Relaxed structures: P63/mmc CaIn2P2(0001) on Fm-3m CaS(100)

6 cells of CaIn2P2(0001) on 5 of CaS(100), with [11-20] along [011]; the film is strained by −0.4% and −4.2% in the plane and +1.6% along its normal. The learned potential PET-MAD placed the film on the substrate, for up to three pairs of terminations. DFT then relaxed up to 6 Å on each side of the interface, with the rest of the substrate held and the rest of the film rigid, and the same atoms of each slab alone.

The interface (53 Ca, 36 In, 36 P and 35 S atoms), relaxed in r2SCAN+rVV10:
160
Lattice="4.0193 0 0 0 20.0965 0 0 0 57.6" pbc="T T F"
S 2.013 2.008 6.851
Ca 0.003 4.017 6.933
S 2.013 6.027 6.851
Ca 0.003 8.036 6.933
S 2.013 10.046 6.851
Ca 0.003 12.055 6.933
S 2.013 14.066 6.851
Ca 0.003 16.074 6.933
S 2.013 18.085 6.851
Ca 0.003 20.094 6.933
S 0.001 -0.001 9.726
Ca 2.012 2.009 9.691
S 0.001 4.019 9.726
Ca 2.012 6.028 9.691
S 0.001 8.038 9.726
Ca 2.012 10.048 9.691
S 0.001 12.057 9.726
Ca 2.012 14.067 9.691
S 0.001 16.076 9.726
Ca 2.012 18.086 9.691
Ca 0 0 12.549
S 2.01 2.01 12.549
Ca 0 4.019 12.549
S 2.01 6.029 12.549
Ca 0 8.039 12.549
S 2.01 10.048 12.549
Ca 0 12.058 12.549
S 2.01 14.068 12.549
Ca 0 16.077 12.549
S 2.01 18.087 12.549
S 0 0 15.391
Ca 2.01 2.01 15.391
S 0 4.019 15.391
Ca 2.01 6.029 15.391
S 0 8.039 15.391
Ca 2.01 10.048 15.391
S 0 12.058 15.391
Ca 2.01 14.068 15.391
S 0 16.077 15.391
Ca 2.01 18.087 15.391
Ca 0 0 18.233
S 2.01 2.01 18.233
Ca 0 4.019 18.233
S 2.01 6.029 18.233
Ca 0 8.039 18.233
S 2.01 10.048 18.233
Ca 0 12.058 18.233
S 2.01 14.068 18.233
Ca 0 16.077 18.233
S 2.01 18.087 18.233
S 0 4.022 21.042
Ca 2.01 2.029 21.072
Ca 2.01 6.008 21.08
S 0 8.092 21.079
Ca 2.01 10.069 21.08
S 0 12.032 21.102
Ca 2.01 14.05 21.052
S 0 16.104 21.078
Ca 2.01 18.078 21.055
S 0 20.034 21.093
S 2.01 2.015 23.798
S 2.01 6.026 23.844
S 2.01 14.051 23.77
Ca 0.001 0.082 23.912
Ca 0.001 4.008 23.933
Ca 0.001 7.967 23.87
Ca 0.001 15.977 23.892
Ca 0.001 12.18 24.005
S 2.01 10.138 24.225
S 2.01 17.997 24.338
In 0.001 14.46 26.712
In 2.01 10.615 26.826
In 0.001 0.931 26.877
In 0.001 7.538 26.905
In 2.01 4.11 26.962
In 2.01 17.583 26.967
P 0.001 11.979 27.625
P 0 5.255 28.113
P 0.001 18.652 28.083
P 2.01 15.317 28.178
P 2.01 1.898 28.258
P 2.01 8.604 28.295
Ca 2.01 13.047 29.808
Ca 2.01 6.344 29.927
Ca 2.01 19.756 29.929
Ca 0.001 3.005 29.954
Ca 0.001 9.711 29.953
Ca 0.001 16.398 29.964
P 0.001 0.757 31.737
P 2.01 4.107 31.737
P 0.001 7.456 31.737
P 2.01 10.806 31.737
P 0.001 14.155 31.737
P 2.01 17.505 31.737
In 2.009 1.847 32.949
In 0 5.196 32.949
In 2.009 8.546 32.949
In 0 11.895 32.949
In 2.009 15.244 32.949
In 0 18.594 32.949
In 2.01 1.84 35.729
In 0.001 5.189 35.729
In 2.01 8.539 35.729
In 0.001 11.888 35.729
In 2.01 15.237 35.729
In 0.001 18.587 35.729
P 0.001 0.75 36.942
P 2.01 4.099 36.942
P 0.001 7.449 36.942
P 2.01 10.798 36.942
P 0.001 14.148 36.942
P 2.01 17.497 36.942
Ca 0.001 2.995 38.761
Ca 2.01 6.344 38.761
Ca 0.001 9.694 38.761
Ca 2.01 13.043 38.761
Ca 0.001 16.392 38.761
Ca 2.01 19.742 38.761
P 2.01 1.885 40.579
P 0.001 5.235 40.579
P 2.01 8.584 40.579
P 0.001 11.934 40.579
P 2.01 15.283 40.579
P 0.001 18.633 40.579
In 0.001 0.796 41.794
In 2.011 4.145 41.794
In 0.001 7.495 41.794
In 2.011 10.844 41.794
In 0.001 14.194 41.794
In 2.011 17.543 41.794
In 0.001 0.803 44.576
In 2.01 4.152 44.576
In 0.001 7.502 44.576
In 2.01 10.851 44.576
In 0.001 14.201 44.576
In 2.01 17.55 44.576
P 2.01 1.893 45.791
P 0.001 5.242 45.791
P 2.01 8.592 45.791
P 0.001 11.941 45.791
P 2.01 15.291 45.791
P 0.001 18.64 45.791
Ca 0.002 2.987 47.647
Ca 2.012 6.336 47.647
Ca 0.002 9.686 47.647
Ca 2.012 13.035 47.647
Ca 0.002 16.384 47.647
Ca 2.012 19.734 47.647
P 0.002 0.733 49.4
P 2.011 4.083 49.4
P 0.002 7.432 49.4
P 2.011 10.781 49.4
P 0.002 14.131 49.4
P 2.011 17.48 49.4
In 2.009 1.81 50.682
In 4.019 5.16 50.682
In 2.009 8.509 50.682
In 4.019 11.859 50.682
In 2.009 15.208 50.682
In 4.019 18.557 50.682

The strained slab of P63/mmc CaIn2P2(0001) alone (18 Ca, 36 In and 36 P atoms), relaxed in r2SCAN+rVV10:
90
Lattice="4.0193 0 0 0 20.0965 0 0 0 38.4" pbc="T T F"
In 0.002 1.036 6.996
In 0.002 7.735 6.996
In 0.002 14.433 6.996
In 2.011 4.092 8.115
In 2.011 10.791 8.114
In 2.011 17.49 8.115
P 0.002 5.454 8.605
P 0.002 12.152 8.605
P 0.002 18.851 8.605
P 2.012 1.796 8.838
P 2.012 8.495 8.839
P 2.012 15.194 8.838
Ca 0.002 2.94 10.613
Ca 2.012 6.391 10.642
Ca 0.002 9.639 10.613
Ca 2.012 13.09 10.642
Ca 0.002 16.338 10.613
Ca 2.012 19.789 10.642
P 0.003 0.747 12.437
P 2.012 4.096 12.437
P 0.003 7.445 12.437
P 2.012 10.795 12.437
P 0.003 14.144 12.437
P 2.012 17.494 12.437
In 2.011 1.836 13.648
In 0.002 5.185 13.648
In 2.011 8.535 13.648
In 0.002 11.884 13.648
In 2.011 15.233 13.648
In 0.002 18.583 13.648
In 2.012 1.829 16.428
In 0.002 5.178 16.428
In 2.012 8.528 16.428
In 0.002 11.877 16.428
In 2.012 15.227 16.428
In 0.002 18.576 16.428
P 0.003 0.739 17.642
P 2.012 4.088 17.642
P 0.003 7.438 17.642
P 2.012 10.787 17.642
P 0.003 14.137 17.642
P 2.012 17.486 17.642
Ca 0.003 2.984 19.46
Ca 2.012 6.334 19.46
Ca 0.003 9.683 19.46
Ca 2.012 13.032 19.46
Ca 0.003 16.382 19.46
Ca 2.012 19.731 19.46
P 2.012 1.875 21.279
P 0.003 5.224 21.279
P 2.012 8.573 21.279
P 0.003 11.923 21.279
P 2.012 15.272 21.279
P 0.003 18.622 21.279
In 0.004 0.785 22.493
In 2.013 4.135 22.493
In 0.004 7.484 22.493
In 2.013 10.833 22.493
In 0.004 14.183 22.493
In 2.013 17.532 22.493
In 0.003 0.792 25.275
In 2.013 4.142 25.275
In 0.003 7.491 25.275
In 2.013 10.84 25.275
In 0.003 14.19 25.275
In 2.013 17.539 25.275
P 2.012 1.882 26.49
P 0.003 5.232 26.49
P 2.012 8.581 26.49
P 0.003 11.93 26.49
P 2.012 15.28 26.49
P 0.003 18.629 26.49
Ca 0.004 2.976 28.346
Ca 2.014 6.325 28.346
Ca 0.004 9.675 28.346
Ca 2.014 13.024 28.346
Ca 0.004 16.374 28.346
Ca 2.014 19.723 28.346
P 0.004 0.723 30.099
P 2.013 4.072 30.099
P 0.004 7.421 30.099
P 2.013 10.771 30.099
P 0.004 14.12 30.099
P 2.013 17.47 30.099
In 2.011 1.8 31.381
In 0.001 5.149 31.381
In 2.011 8.498 31.381
In 0.001 11.848 31.381
In 2.011 15.197 31.381
In 0.001 18.547 31.381
